Relaxed crystal structures

Ni8Sn4AsTe7 (P63mc), relaxed in r2SCAN:
{"group": "P6_3mc", "cell": {"a": 7.728, "c": 16.209}, "sites": [["Ni", "2a", 0, 0, 0.167], ["Ni", "6c", 0.5004, 0.4996, 0.1661], ["Ni", "2a", 0, 0, 0.3313], ["Ni", "6c", 0.5021, 0.4979, 0.3331], ["Sn", "2b", "1/3", "2/3", 0.2483], ["Sn", "6c", 0.8328, 0.1672, 0.2498], ["Te", "2b", "1/3", "2/3", 0.5915], ["Te", "6c", 0.1677, 0.8323, 0.0909], ["Te", "6c", 0.1662, 0.8338, 0.4075], ["As", "2b", "1/3", "2/3", 0.8879]]}

Ni8AuSn4Te8 (P63/mmc), relaxed in r2SCAN:
{"group": "P6_3/mmc", "cell": {"a": 7.866, "c": 16.553}, "sites": [["Au", "2a", 0, 0, 0], ["Ni", "4e", 0, 0, 0.1678], ["Ni", "12k", 0.5023, 0.0046, 0.1704], ["Sn", "2c", "1/3", "2/3", 0.25], ["Sn", "6h", 0.8347, 0.6694, 0.25], ["Te", "4f", "1/3", "2/3", 0.5972], ["Te", "12k", 0.173, 0.346, 0.0993]]}

Ni9Sn4Te8 (P63/mmc), relaxed in LDA:
{"group": "P6_3/mmc", "cell": {"a": 7.695, "c": 15.297}, "sites": [["Ni", "2a", 0, 0, 0], ["Ni", "4e", 0, 0, 0.1658], ["Ni", "12k", 0.502, 0.004, 0.1646], ["Sn", "2c", "1/3", "2/3", 0.25], ["Sn", "6h", 0.8331, 0.6662, 0.25], ["Te", "4f", "1/3", "2/3", 0.5854], ["Te", "12k", 0.1691, 0.3382, 0.0876]]}

Ni11AuSn4Te8 (P63/mmc), relaxed in LDA:
{"group": "P6_3/mmc", "cell": {"a": 8.004, "c": 15.967}, "sites": [["Au", "2a", 0, 0, 0], ["Ni", "4e", 0, 0, 0.1644], ["Ni", "12k", 0.5012, 0.0024, 0.1651], ["Ni", "6h", 0.1581, 0.3162, 0.25], ["Sn", "2c", "1/3", "2/3", 0.25], ["Sn", "6h", 0.8127, 0.6254, 0.25], ["Te", "4f", "1/3", "2/3", 0.5925], ["Te", "12k", 0.1748, 0.3496, 0.0935]]}

Ni8CoSn4Te8 (P63/mmc), relaxed in r2SCAN:
{"group": "P6_3/mmc", "cell": {"a": 7.84, "c": 15.901}, "sites": [["Co", "2a", 0, 0, 0], ["Ni", "4e", 0, 0, 0.1667], ["Ni", "12k", 0.5016, 0.0032, 0.1663], ["Sn", "2c", "1/3", "2/3", 0.25], ["Sn", "6h", 0.8331, 0.6662, 0.25], ["Te", "4f", "1/3", "2/3", 0.5914], ["Te", "12k", 0.1677, 0.3354, 0.0926]]}
